Relaxed structures from a DFT study of these cases:
- a single Co adatom on Cu(111)
- a 2-atom Co cluster on Cu(111)
- a 3-atom Co cluster on Cu(111)
- a 4-atom Co cluster on Cu(111)
- a 5-atom Co cluster on Cu(111)
- a 6-atom Co cluster on Cu(111)

They can include metastable forms and reference structures, such as a clean host or a free molecule. Learned potentials proposed many of the starting structures, and made any amorphous part.

A slab (Co4Cu64, net moment 8.6 μB), relaxed in r2SCAN+rVV10 with the first 32 atoms held:
68
Lattice="10.0709 0 0 5.0354 8.7217 0 0 0 24.7" pbc="T T F"
Cu 1.259 0.727 2
Cu 3.777 0.727 2
Cu 6.294 0.727 2
Cu 8.812 0.727 2
Cu 2.518 2.907 2
Cu 5.035 2.907 2
Cu 7.553 2.907 2
Cu 10.071 2.907 2
Cu 3.777 5.088 2
Cu 6.294 5.088 2
Cu 8.812 5.088 2
Cu 11.33 5.088 2
Cu 5.035 7.268 2
Cu 7.553 7.268 2
Cu 10.071 7.268 2
Cu 12.589 7.268 2
Cu 2.518 1.454 4.056
Cu 5.035 1.454 4.056
Cu 7.553 1.454 4.056
Cu 10.071 1.454 4.056
Cu 3.777 3.634 4.056
Cu 6.294 3.634 4.056
Cu 8.812 3.634 4.056
Cu 11.33 3.634 4.056
Cu 5.035 5.814 4.056
Cu 7.553 5.814 4.056
Cu 10.071 5.814 4.056
Cu 12.589 5.814 4.056
Cu 6.294 7.995 4.056
Cu 8.812 7.995 4.056
Cu 11.33 7.995 4.056
Cu 13.848 7.995 4.056
Cu 2.515 0 6.097
Cu 5.036 0.001 6.099
Cu 7.555 0.001 6.097
Cu 10.073 0.009 6.088
Cu 1.265 2.182 6.107
Cu 3.775 2.186 6.096
Cu 6.293 2.183 6.097
Cu 8.816 2.176 6.11
Cu 5.041 4.361 6.079
Cu 7.561 4.353 6.083
Cu 10.068 4.359 6.094
Cu 12.581 4.356 6.067
Cu 6.296 6.54 6.079
Cu 8.81 6.536 6.095
Cu 11.33 6.541 6.087
Cu 13.847 6.553 6.074
Cu 3.763 5.102 8.038
Cu 3.783 0.729 8.126
Cu 6.293 0.729 8.13
Cu 7.562 2.893 8.142
Cu 10.08 2.908 8.15
Cu 6.352 5.055 8.102
Cu 8.818 5.091 8.149
Cu 11.296 5.095 8.117
Cu 5.051 7.316 8.101
Cu 7.584 7.282 8.139
Cu 10.069 7.274 8.127
Cu 12.555 7.282 8.147
Cu 1.268 0.728 8.151
Cu 8.809 0.718 8.158
Cu 2.52 2.891 8.168
Cu 5.04 2.891 8.151
Co 6.198 6.46 10.038
Co 4.913 4.452 10.063
Co 12.592 4.482 10.06
Co 3.788 6.553 10.094

A slab (Co4Cu64, net moment 8.6 μB), relaxed in r2SCAN+rVV10 with the first 32 atoms held:
68
Lattice="10.0709 0 0 5.0354 8.7217 0 0 0 24.7" pbc="T T F"
Cu 1.259 0.727 2
Cu 3.777 0.727 2
Cu 6.294 0.727 2
Cu 8.812 0.727 2
Cu 2.518 2.907 2
Cu 5.035 2.907 2
Cu 7.553 2.907 2
Cu 10.071 2.907 2
Cu 3.777 5.088 2
Cu 6.294 5.088 2
Cu 8.812 5.088 2
Cu 11.33 5.088 2
Cu 5.035 7.268 2
Cu 7.553 7.268 2
Cu 10.071 7.268 2
Cu 12.589 7.268 2
Cu 2.518 1.454 4.056
Cu 5.035 1.454 4.056
Cu 7.553 1.454 4.056
Cu 10.071 1.454 4.056
Cu 3.777 3.634 4.056
Cu 6.294 3.634 4.056
Cu 8.812 3.634 4.056
Cu 11.33 3.634 4.056
Cu 5.035 5.814 4.056
Cu 7.553 5.814 4.056
Cu 10.071 5.814 4.056
Cu 12.589 5.814 4.056
Cu 6.294 7.995 4.056
Cu 8.812 7.995 4.056
Cu 11.33 7.995 4.056
Cu 13.848 7.995 4.056
Cu 2.523 0 6.08
Cu 10.069 0 6.084
Cu 3.782 2.177 6.074
Cu 6.292 2.181 6.103
Cu 8.805 2.178 6.076
Cu 11.329 2.181 6.071
Cu 5.03 4.357 6.109
Cu 7.559 4.357 6.107
Cu 10.072 4.368 6.078
Cu 12.59 4.371 6.075
Cu 3.781 6.543 6.102
Cu 6.295 6.548 6.108
Cu 8.81 6.542 6.101
Cu 11.331 6.542 6.086
Cu 10.076 8.718 6.081
Cu 12.586 8.719 6.082
Cu 1.271 0.694 8.095
Cu 3.816 0.707 8.119
Cu 6.295 0.72 8.127
Cu 8.778 0.713 8.123
Cu 2.557 2.938 8.066
Cu 7.543 2.901 8.149
Cu 10.02 2.931 8.076
Cu 3.776 5.099 8.149
Cu 6.293 5.091 8.125
Cu 8.815 5.098 8.148
Cu 11.332 5.111 8.135
Cu 10.079 7.265 8.127
Cu 12.586 7.268 8.127
Cu 5.034 2.898 8.158
Cu 5.031 7.28 8.157
Cu 7.563 7.274 8.151
Co 2.522 1.536 10.036
Co 10.111 1.459 10.035
Co 11.311 3.538 10.042
Co 11.276 2.165 11.87

A slab (Co4Cu64, net moment 8.8 μB), relaxed in r2SCAN+rVV10 with the first 32 atoms held:
68
Lattice="10.0709 0 0 5.0354 8.7217 0 0 0 24.7" pbc="T T F"
Cu 1.259 0.727 2
Cu 3.777 0.727 2
Cu 6.294 0.727 2
Cu 8.812 0.727 2
Cu 2.518 2.907 2
Cu 5.035 2.907 2
Cu 7.553 2.907 2
Cu 10.071 2.907 2
Cu 3.777 5.088 2
Cu 6.294 5.088 2
Cu 8.812 5.088 2
Cu 11.33 5.088 2
Cu 5.035 7.268 2
Cu 7.553 7.268 2
Cu 10.071 7.268 2
Cu 12.589 7.268 2
Cu 2.518 1.454 4.056
Cu 5.035 1.454 4.056
Cu 7.553 1.454 4.056
Cu 10.071 1.454 4.056
Cu 3.777 3.634 4.056
Cu 6.294 3.634 4.056
Cu 8.812 3.634 4.056
Cu 11.33 3.634 4.056
Cu 5.035 5.814 4.056
Cu 7.553 5.814 4.056
Cu 10.071 5.814 4.056
Cu 12.589 5.814 4.056
Cu 6.294 7.995 4.056
Cu 8.812 7.995 4.056
Cu 11.33 7.995 4.056
Cu 13.848 7.995 4.056
Cu 2.52 0.006 6.08
Cu 7.554 0.007 6.109
Cu 1.265 2.178 6.08
Cu 3.776 2.18 6.087
Cu 6.288 2.178 6.078
Cu 8.817 2.175 6.072
Cu 5.027 4.356 6.075
Cu 7.554 4.361 6.071
Cu 10.07 4.359 6.085
Cu 12.585 4.363 6.102
Cu 3.783 6.539 6.109
Cu 6.293 6.548 6.071
Cu 8.811 6.542 6.084
Cu 11.325 6.538 6.108
Cu 5.035 8.72 6.105
Cu 10.073 8.719 6.102
Cu 1.267 0.73 8.127
Cu 3.776 0.732 8.126
Cu 2.523 2.903 8.126
Cu 5.017 2.897 8.135
Cu 7.556 2.855 8.073
Cu 10.106 2.881 8.11
Cu 3.766 5.081 8.147
Cu 6.246 5.107 8.064
Cu 8.831 5.104 8.112
Cu 7.55 7.308 8.112
Cu 12.586 7.265 8.125
Cu 6.286 0.724 8.15
Cu 8.823 0.727 8.156
Cu 11.321 5.075 8.155
Cu 5.044 7.272 8.16
Cu 10.059 7.269 8.152
Co 8.794 3.592 10.04
Co 6.388 3.674 10.047
Co 7.458 5.806 10.042
Co 7.641 4.406 11.854

A slab (Co4Cu64, net moment 8.1 μB), relaxed in RPBE with the first 32 atoms held:
68
Lattice="10.3891 0 0 5.1946 8.9972 0 0 0 25.4805" pbc="T T F"
Cu 1.299 0.75 2.063
Cu 3.896 0.75 2.063
Cu 6.493 0.75 2.063
Cu 9.091 0.75 2.063
Cu 2.598 2.999 2.063
Cu 5.194 2.999 2.063
Cu 7.792 2.999 2.063
Cu 10.389 2.999 2.063
Cu 3.896 5.249 2.063
Cu 6.493 5.249 2.063
Cu 9.091 5.249 2.063
Cu 11.688 5.249 2.063
Cu 5.194 7.498 2.063
Cu 7.792 7.498 2.063
Cu 10.389 7.498 2.063
Cu 12.987 7.498 2.063
Cu 2.598 1.5 4.184
Cu 5.194 1.5 4.184
Cu 7.792 1.5 4.184
Cu 10.389 1.5 4.184
Cu 3.896 3.749 4.184
Cu 6.493 3.749 4.184
Cu 9.091 3.749 4.184
Cu 11.688 3.749 4.184
Cu 5.194 5.998 4.184
Cu 7.792 5.998 4.184
Cu 10.389 5.998 4.184
Cu 12.987 5.998 4.184
Cu 6.493 8.248 4.184
Cu 9.091 8.248 4.184
Cu 11.688 8.248 4.184
Cu 14.286 8.248 4.184
Cu 5.194 0.013 6.25
Cu 1.299 2.247 6.295
Cu 9.091 2.248 6.294
Cu 3.894 2.254 6.274
Cu 6.494 2.253 6.274
Cu 5.194 4.481 6.282
Cu 7.802 4.502 6.288
Cu 10.39 4.51 6.295
Cu 12.974 4.504 6.29
Cu 3.898 6.739 6.272
Cu 6.491 6.739 6.272
Cu 9.081 6.747 6.256
Cu 11.696 6.748 6.258
Cu 5.195 8.993 6.282
Cu 7.79 8.992 6.272
Cu 12.989 8.993 6.27
Cu 10.383 7.497 8.262
Cu 1.285 0.741 8.391
Cu 9.109 0.743 8.389
Cu 3.827 0.774 8.352
Cu 6.564 0.769 8.351
Cu 2.592 3.012 8.387
Cu 5.194 2.97 8.433
Cu 7.796 3.009 8.387
Cu 10.39 3.014 8.392
Cu 3.906 5.23 8.367
Cu 6.48 5.228 8.366
Cu 9.076 5.247 8.427
Cu 11.698 5.256 8.439
Cu 5.195 7.481 8.367
Cu 7.743 7.477 8.395
Cu 13.035 7.481 8.393
Co 5.199 1.121 10.348
Co 9.161 8.193 10.338
Co 11.601 8.17 10.333
Co 10.364 6.255 10.379

A slab (Co4Cu64, net moment 8.1 μB), relaxed in RPBE with the first 32 atoms held:
68
Lattice="10.3891 0 0 5.1946 8.9972 0 0 0 25.4805" pbc="T T F"
Cu 1.299 0.75 2.063
Cu 3.896 0.75 2.063
Cu 6.493 0.75 2.063
Cu 9.091 0.75 2.063
Cu 2.598 2.999 2.063
Cu 5.194 2.999 2.063
Cu 7.792 2.999 2.063
Cu 10.389 2.999 2.063
Cu 3.896 5.249 2.063
Cu 6.493 5.249 2.063
Cu 9.091 5.249 2.063
Cu 11.688 5.249 2.063
Cu 5.194 7.498 2.063
Cu 7.792 7.498 2.063
Cu 10.389 7.498 2.063
Cu 12.987 7.498 2.063
Cu 2.598 1.5 4.184
Cu 5.194 1.5 4.184
Cu 7.792 1.5 4.184
Cu 10.389 1.5 4.184
Cu 3.896 3.749 4.184
Cu 6.493 3.749 4.184
Cu 9.091 3.749 4.184
Cu 11.688 3.749 4.184
Cu 5.194 5.998 4.184
Cu 7.792 5.998 4.184
Cu 10.389 5.998 4.184
Cu 12.987 5.998 4.184
Cu 6.493 8.248 4.184
Cu 9.091 8.248 4.184
Cu 11.688 8.248 4.184
Cu 14.286 8.248 4.184
Cu 0 0.001 6.283
Cu 2.598 0 6.273
Cu 5.195 0 6.284
Cu 7.792 0.007 6.289
Cu 1.3 2.249 6.272
Cu 3.897 2.25 6.274
Cu 6.488 2.249 6.267
Cu 9.096 2.249 6.265
Cu 2.596 4.499 6.283
Cu 5.191 4.495 6.267
Cu 7.79 4.499 6.256
Cu 10.392 4.494 6.265
Cu 3.901 6.745 6.288
Cu 11.681 6.745 6.289
Cu 6.495 6.753 6.267
Cu 9.088 6.753 6.265
Cu 7.796 2.946 8.329
Cu 6.443 5.278 8.333
Cu 9.136 5.274 8.326
Cu 9.102 0.749 8.391
Cu 1.304 0.752 8.37
Cu 3.891 0.753 8.371
Cu 6.482 0.75 8.392
Cu 2.598 2.994 8.37
Cu 5.178 2.99 8.399
Cu 10.411 2.987 8.395
Cu 3.886 5.241 8.389
Cu 11.693 5.239 8.392
Cu 5.197 7.51 8.389
Cu 7.791 7.519 8.398
Cu 10.383 7.508 8.392
Cu 12.984 7.498 8.366
Co 6.604 3.805 10.345
Co 8.996 3.811 10.344
Co 7.799 5.878 10.345
Co 7.796 4.51 12.156

A slab (Co5Cu64, net moment 10.4 μB), relaxed in r2SCAN+rVV10 with the first 32 atoms held:
69
Lattice="10.0709 0 0 5.0354 8.7217 0 0 0 24.7" pbc="T T F"
Cu 1.259 0.727 2
Cu 3.777 0.727 2
Cu 6.294 0.727 2
Cu 8.812 0.727 2
Cu 2.518 2.907 2
Cu 5.035 2.907 2
Cu 7.553 2.907 2
Cu 10.071 2.907 2
Cu 3.777 5.088 2
Cu 6.294 5.088 2
Cu 8.812 5.088 2
Cu 11.33 5.088 2
Cu 5.035 7.268 2
Cu 7.553 7.268 2
Cu 10.071 7.268 2
Cu 12.589 7.268 2
Cu 2.518 1.454 4.056
Cu 5.035 1.454 4.056
Cu 7.553 1.454 4.056
Cu 10.071 1.454 4.056
Cu 3.777 3.634 4.056
Cu 6.294 3.634 4.056
Cu 8.812 3.634 4.056
Cu 11.33 3.634 4.056
Cu 5.035 5.814 4.056
Cu 7.553 5.814 4.056
Cu 10.071 5.814 4.056
Cu 12.589 5.814 4.056
Cu 6.294 7.995 4.056
Cu 8.812 7.995 4.056
Cu 11.33 7.995 4.056
Cu 13.848 7.995 4.056
Cu 0.003 0.001 6.125
Cu 2.518 0.01 6.103
Cu 5.033 0.012 6.076
Cu 7.554 0.006 6.092
Cu 3.778 2.175 6.102
Cu 6.297 2.18 6.091
Cu 8.819 2.182 6.104
Cu 11.329 2.186 6.107
Cu 2.529 4.354 6.067
Cu 5.04 4.356 6.086
Cu 7.555 4.362 6.101
Cu 10.062 4.362 6.089
Cu 3.777 6.537 6.091
Cu 6.286 6.542 6.09
Cu 8.801 6.534 6.071
Cu 11.336 6.546 6.065
Cu 11.351 5.071 8.043
Cu 10.052 7.267 8.032
Cu 6.292 0.748 8.148
Cu 2.545 2.89 8.141
Cu 5.047 2.904 8.126
Cu 7.549 2.907 8.129
Cu 3.817 5.061 8.135
Cu 6.295 5.081 8.129
Cu 7.508 7.263 8.107
Cu 12.632 7.301 8.119
Cu 1.261 0.735 8.184
Cu 3.776 0.734 8.189
Cu 8.805 0.736 8.158
Cu 10.053 2.899 8.168
Cu 8.786 5.081 8.181
Cu 5.028 7.256 8.16
Co 11.388 3.69 10.081
Co 10.183 5.777 10.104
Co 12.542 5.824 10.052
Co 8.834 7.774 10.054
Co 11.223 7.878 10.069

A slab (Co5Cu64, net moment 10.4 μB), relaxed in r2SCAN+rVV10 with the first 32 atoms held:
69
Lattice="10.0709 0 0 5.0354 8.7217 0 0 0 24.7" pbc="T T F"
Cu 1.259 0.727 2
Cu 3.777 0.727 2
Cu 6.294 0.727 2
Cu 8.812 0.727 2
Cu 2.518 2.907 2
Cu 5.035 2.907 2
Cu 7.553 2.907 2
Cu 10.071 2.907 2
Cu 3.777 5.088 2
Cu 6.294 5.088 2
Cu 8.812 5.088 2
Cu 11.33 5.088 2
Cu 5.035 7.268 2
Cu 7.553 7.268 2
Cu 10.071 7.268 2
Cu 12.589 7.268 2
Cu 2.518 1.454 4.056
Cu 5.035 1.454 4.056
Cu 7.553 1.454 4.056
Cu 10.071 1.454 4.056
Cu 3.777 3.634 4.056
Cu 6.294 3.634 4.056
Cu 8.812 3.634 4.056
Cu 11.33 3.634 4.056
Cu 5.035 5.814 4.056
Cu 7.553 5.814 4.056
Cu 10.071 5.814 4.056
Cu 12.589 5.814 4.056
Cu 6.294 7.995 4.056
Cu 8.812 7.995 4.056
Cu 11.33 7.995 4.056
Cu 13.848 7.995 4.056
Cu 5.046 0.005 6.103
Cu 3.775 2.186 6.108
Cu 6.293 2.176 6.109
Cu 8.814 2.194 6.067
Cu 11.328 2.189 6.091
Cu 2.521 4.351 6.111
Cu 5.042 4.362 6.123
Cu 7.55 4.373 6.091
Cu 10.069 4.359 6.101
Cu 3.772 6.531 6.077
Cu 6.301 6.55 6.097
Cu 8.818 6.548 6.091
Cu 11.331 6.537 6.09
Cu 5.033 8.716 6.065
Cu 7.571 8.719 6.063
Cu 12.578 8.716 6.071
Cu 1.284 0.703 8.037
Cu 8.791 0.741 8.03
Cu 3.821 0.724 8.135
Cu 7.545 2.966 8.11
Cu 8.82 5.105 8.129
Cu 11.33 5.089 8.129
Cu 5 7.206 8.105
Cu 12.577 7.245 8.132
Cu 10.088 7.265 8.128
Cu 6.306 0.722 8.198
Cu 2.513 2.905 8.195
Cu 5.043 2.904 8.181
Cu 10.063 2.932 8.178
Cu 3.765 5.07 8.156
Cu 6.303 5.116 8.169
Cu 7.596 7.27 8.155
Co 2.443 1.247 10.084
Co 10.093 1.302 10.06
Co 7.759 1.579 10.065
Co 6.166 7.954 10.065
Co 13.818 8.106 10.112

A slab (Co5Cu64, net moment 10.7 μB), relaxed in r2SCAN+rVV10 with the first 32 atoms held:
69
Lattice="10.0709 0 0 5.0354 8.7217 0 0 0 24.7" pbc="T T F"
Cu 1.259 0.727 2
Cu 3.777 0.727 2
Cu 6.294 0.727 2
Cu 8.812 0.727 2
Cu 2.518 2.907 2
Cu 5.035 2.907 2
Cu 7.553 2.907 2
Cu 10.071 2.907 2
Cu 3.777 5.088 2
Cu 6.294 5.088 2
Cu 8.812 5.088 2
Cu 11.33 5.088 2
Cu 5.035 7.268 2
Cu 7.553 7.268 2
Cu 10.071 7.268 2
Cu 12.589 7.268 2
Cu 2.518 1.454 4.056
Cu 5.035 1.454 4.056
Cu 7.553 1.454 4.056
Cu 10.071 1.454 4.056
Cu 3.777 3.634 4.056
Cu 6.294 3.634 4.056
Cu 8.812 3.634 4.056
Cu 11.33 3.634 4.056
Cu 5.035 5.814 4.056
Cu 7.553 5.814 4.056
Cu 10.071 5.814 4.056
Cu 12.589 5.814 4.056
Cu 6.294 7.995 4.056
Cu 8.812 7.995 4.056
Cu 11.33 7.995 4.056
Cu 13.848 7.995 4.056
Cu 10.075 0.016 6.049
Cu 5.04 0.007 6.107
Cu 7.559 0.004 6.09
Cu 3.779 2.177 6.115
Cu 6.306 2.185 6.111
Cu 8.826 2.188 6.095
Cu 11.341 2.217 6.057
Cu 2.543 4.37 6.124
Cu 5.045 4.375 6.114
Cu 7.562 4.363 6.101
Cu 10.082 4.365 6.104
Cu 6.321 6.536 6.054
Cu 8.832 6.537 6.087
Cu 11.337 6.549 6.098
Cu 13.842 6.54 6.07
Cu 7.573 8.715 6.069
Cu 1.292 0.791 7.995
Cu 5.065 7.271 7.989
Cu 6.295 0.727 8.146
Cu 8.787 0.735 8.127
Cu 5.042 2.914 8.133
Cu 7.566 2.908 8.148
Cu 8.829 5.079 8.146
Cu 11.344 5.093 8.133
Cu 7.603 7.23 8.123
Cu 10.08 7.269 8.145
Cu 3.784 0.721 8.194
Cu 2.533 2.925 8.173
Cu 10.079 2.921 8.172
Cu 3.808 5.13 8.209
Cu 6.321 5.078 8.162
Cu 12.574 7.27 8.153
Co 14.092 7.855 10.044
Co 7.178 8.646 10.047
Co 10.2 1.237 10.062
Co 6.035 6.619 10.101
Co 5.552 8.357 11.697

A slab (Co5Cu64, net moment 10.7 μB), relaxed in r2SCAN+rVV10 with the first 32 atoms held:
69
Lattice="10.0709 0 0 5.0354 8.7217 0 0 0 24.7" pbc="T T F"
Cu 1.259 0.727 2
Cu 3.777 0.727 2
Cu 6.294 0.727 2
Cu 8.812 0.727 2
Cu 2.518 2.907 2
Cu 5.035 2.907 2
Cu 7.553 2.907 2
Cu 10.071 2.907 2
Cu 3.777 5.088 2
Cu 6.294 5.088 2
Cu 8.812 5.088 2
Cu 11.33 5.088 2
Cu 5.035 7.268 2
Cu 7.553 7.268 2
Cu 10.071 7.268 2
Cu 12.589 7.268 2
Cu 2.518 1.454 4.056
Cu 5.035 1.454 4.056
Cu 7.553 1.454 4.056
Cu 10.071 1.454 4.056
Cu 3.777 3.634 4.056
Cu 6.294 3.634 4.056
Cu 8.812 3.634 4.056
Cu 11.33 3.634 4.056
Cu 5.035 5.814 4.056
Cu 7.553 5.814 4.056
Cu 10.071 5.814 4.056
Cu 12.589 5.814 4.056
Cu 6.294 7.995 4.056
Cu 8.812 7.995 4.056
Cu 11.33 7.995 4.056
Cu 13.848 7.995 4.056
Cu 2.518 0.009 6.068
Cu 5.039 0 6.083
Cu 7.554 0.001 6.104
Cu 10.069 0 6.084
Cu 3.777 2.187 6.085
Cu 6.294 2.18 6.116
Cu 8.813 2.179 6.116
Cu 11.33 2.187 6.085
Cu 2.518 4.352 6.095
Cu 5.042 4.363 6.104
Cu 7.554 4.371 6.11
Cu 10.064 4.363 6.105
Cu 3.772 6.533 6.083
Cu 6.285 6.536 6.063
Cu 8.822 6.537 6.064
Cu 11.335 6.533 6.082
Cu 7.552 7.253 8.024
Cu 1.215 0.756 8.1
Cu 3.824 0.754 8.099
Cu 3.763 5.076 8.127
Cu 11.344 5.077 8.127
Cu 4.989 7.247 8.117
Cu 10.119 7.248 8.115
Cu 12.589 7.26 8.126
Cu 6.301 0.721 8.155
Cu 8.809 0.721 8.156
Cu 2.518 2.904 8.165
Cu 5.034 2.916 8.152
Cu 7.554 2.929 8.157
Cu 10.072 2.917 8.152
Cu 6.266 5.091 8.173
Cu 8.839 5.094 8.177
Co 6.279 7.949 10.037
Co 8.827 7.94 10.037
Co 2.523 1.174 10.1
Co 7.543 5.925 10.1
Co 7.553 7.876 11.869

A slab (Co5Cu64, net moment 9.8 μB), relaxed in RPBE with the first 32 atoms held:
69
Lattice="10.3891 0 0 5.1946 8.9972 0 0 0 25.4805" pbc="T T F"
Cu 1.299 0.75 2.063
Cu 3.896 0.75 2.063
Cu 6.493 0.75 2.063
Cu 9.091 0.75 2.063
Cu 2.598 2.999 2.063
Cu 5.194 2.999 2.063
Cu 7.792 2.999 2.063
Cu 10.389 2.999 2.063
Cu 3.896 5.249 2.063
Cu 6.493 5.249 2.063
Cu 9.091 5.249 2.063
Cu 11.688 5.249 2.063
Cu 5.194 7.498 2.063
Cu 7.792 7.498 2.063
Cu 10.389 7.498 2.063
Cu 12.987 7.498 2.063
Cu 2.598 1.5 4.184
Cu 5.194 1.5 4.184
Cu 7.792 1.5 4.184
Cu 10.389 1.5 4.184
Cu 3.896 3.749 4.184
Cu 6.493 3.749 4.184
Cu 9.091 3.749 4.184
Cu 11.688 3.749 4.184
Cu 5.194 5.998 4.184
Cu 7.792 5.998 4.184
Cu 10.389 5.998 4.184
Cu 12.987 5.998 4.184
Cu 6.493 8.248 4.184
Cu 9.091 8.248 4.184
Cu 11.688 8.248 4.184
Cu 14.286 8.248 4.184
Cu 11.698 6.754 6.239
Cu 0.002 0.001 6.303
Cu 2.604 -0.001 6.303
Cu 5.192 0.015 6.258
Cu 7.791 0.006 6.274
Cu 3.883 2.24 6.306
Cu 6.488 2.244 6.279
Cu 9.097 2.254 6.292
Cu 11.687 2.257 6.304
Cu 2.609 4.489 6.256
Cu 5.185 4.496 6.279
Cu 7.786 4.496 6.28
Cu 10.375 4.497 6.26
Cu 3.899 6.743 6.277
Cu 9.08 6.737 6.254
Cu 6.496 6.751 6.288
Cu 11.687 5.233 8.258
Cu 10.37 7.497 8.255
Cu 1.308 0.756 8.421
Cu 6.501 0.767 8.417
Cu 9.092 0.763 8.396
Cu 2.606 2.997 8.447
Cu 5.193 2.997 8.369
Cu 7.778 2.994 8.368
Cu 10.374 2.997 8.432
Cu 3.911 5.244 8.421
Cu 6.477 5.239 8.367
Cu 9.043 5.226 8.414
Cu 5.2 7.493 8.397
Cu 7.771 7.487 8.414
Cu 13.044 7.537 8.369
Cu 3.902 0.749 8.461
Co 10.445 6.016 10.339
Co 12.788 6.013 10.344
Co 11.572 8.075 10.338
Co 11.632 4.011 10.377
Co 9.263 8.028 10.375

A slab (Co5Cu64, net moment 10 μB), relaxed in RPBE with the first 32 atoms held:
69
Lattice="10.3891 0 0 5.1946 8.9972 0 0 0 25.4805" pbc="T T F"
Cu 1.299 0.75 2.063
Cu 3.896 0.75 2.063
Cu 6.493 0.75 2.063
Cu 9.091 0.75 2.063
Cu 2.598 2.999 2.063
Cu 5.194 2.999 2.063
Cu 7.792 2.999 2.063
Cu 10.389 2.999 2.063
Cu 3.896 5.249 2.063
Cu 6.493 5.249 2.063
Cu 9.091 5.249 2.063
Cu 11.688 5.249 2.063
Cu 5.194 7.498 2.063
Cu 7.792 7.498 2.063
Cu 10.389 7.498 2.063
Cu 12.987 7.498 2.063
Cu 2.598 1.5 4.184
Cu 5.194 1.5 4.184
Cu 7.792 1.5 4.184
Cu 10.389 1.5 4.184
Cu 3.896 3.749 4.184
Cu 6.493 3.749 4.184
Cu 9.091 3.749 4.184
Cu 11.688 3.749 4.184
Cu 5.194 5.998 4.184
Cu 7.792 5.998 4.184
Cu 10.389 5.998 4.184
Cu 12.987 5.998 4.184
Cu 6.493 8.248 4.184
Cu 9.091 8.248 4.184
Cu 11.688 8.248 4.184
Cu 14.286 8.248 4.184
Cu 10.377 0.007 6.23
Cu 11.686 2.276 6.244
Cu 6.513 6.743 6.246
Cu 14.262 6.736 6.244
Cu 7.806 8.984 6.246
Cu 5.19 0.004 6.291
Cu 3.888 2.24 6.302
Cu 6.496 2.248 6.29
Cu 9.093 2.252 6.283
Cu 2.609 4.491 6.306
Cu 5.2 4.51 6.302
Cu 7.787 4.502 6.292
Cu 10.389 4.494 6.292
Cu 9.1 6.744 6.279
Cu 11.694 6.752 6.294
Cu 12.986 8.994 6.285
Cu 1.319 0.783 8.217
Cu 5.176 7.459 8.218
Cu 3.898 0.736 8.447
Cu 6.488 0.749 8.387
Cu 9.061 0.771 8.39
Cu 2.59 2.99 8.437
Cu 5.191 3.001 8.375
Cu 7.79 3.006 8.387
Cu 10.385 2.998 8.439
Cu 9.1 5.24 8.387
Cu 11.693 5.247 8.377
Cu 3.899 5.254 8.433
Cu 6.506 5.254 8.448
Cu 7.836 7.473 8.393
Cu 10.404 7.496 8.387
Cu 12.992 7.505 8.445
Co 2.212 0.034 10.364
Co 10.607 1.208 10.359
Co 6.278 7.065 10.363
Co 14.671 8.232 10.36
Co 5.84 8.641 12.067

A slab (Co6Cu64, net moment 12.1 μB), relaxed in r2SCAN+rVV10 with the first 32 atoms held:
70
Lattice="10.0709 0 0 5.0354 8.7217 0 0 0 24.7" pbc="T T F"
Cu 1.259 0.727 2
Cu 3.777 0.727 2
Cu 6.294 0.727 2
Cu 8.812 0.727 2
Cu 2.518 2.907 2
Cu 5.035 2.907 2
Cu 7.553 2.907 2
Cu 10.071 2.907 2
Cu 3.777 5.088 2
Cu 6.294 5.088 2
Cu 8.812 5.088 2
Cu 11.33 5.088 2
Cu 5.035 7.268 2
Cu 7.553 7.268 2
Cu 10.071 7.268 2
Cu 12.589 7.268 2
Cu 2.518 1.454 4.056
Cu 5.035 1.454 4.056
Cu 7.553 1.454 4.056
Cu 10.071 1.454 4.056
Cu 3.777 3.634 4.056
Cu 6.294 3.634 4.056
Cu 8.812 3.634 4.056
Cu 11.33 3.634 4.056
Cu 5.035 5.814 4.056
Cu 7.553 5.814 4.056
Cu 10.071 5.814 4.056
Cu 12.589 5.814 4.056
Cu 6.294 7.995 4.056
Cu 8.812 7.995 4.056
Cu 11.33 7.995 4.056
Cu 13.848 7.995 4.056
Cu 0.026 0.002 6.073
Cu 2.536 0.006 6.091
Cu 5.041 0 6.086
Cu 1.272 2.189 6.097
Cu 3.78 2.186 6.095
Cu 6.294 2.179 6.075
Cu 8.829 2.193 6.061
Cu 2.537 4.367 6.13
Cu 5.053 4.369 6.109
Cu 7.563 4.385 6.071
Cu 10.08 4.374 6.096
Cu 3.797 6.548 6.105
Cu 8.821 6.544 6.103
Cu 11.342 6.547 6.104
Cu 6.302 6.557 6.103
Cu 12.599 8.72 6.065
Cu 8.83 0.725 8.034
Cu 7.555 2.938 8.031
Cu 1.313 0.719 8.139
Cu 6.311 0.664 8.107
Cu 4.996 2.925 8.128
Cu 10.118 2.94 8.129
Cu 12.586 7.236 8.136
Cu 7.571 7.282 8.135
Cu 3.795 0.722 8.151
Cu 2.519 2.898 8.184
Cu 3.801 5.105 8.187
Cu 6.309 5.138 8.165
Cu 8.82 5.11 8.18
Cu 11.334 5.092 8.159
Cu 5.054 7.286 8.186
Cu 10.069 7.264 8.151
Co 9.956 1.435 10.046
Co 5.228 1.477 10.099
Co 7.573 1.456 10.101
Co 6.38 3.54 10.068
Co 8.722 3.501 10.119
Co 13.744 8.098 10.1
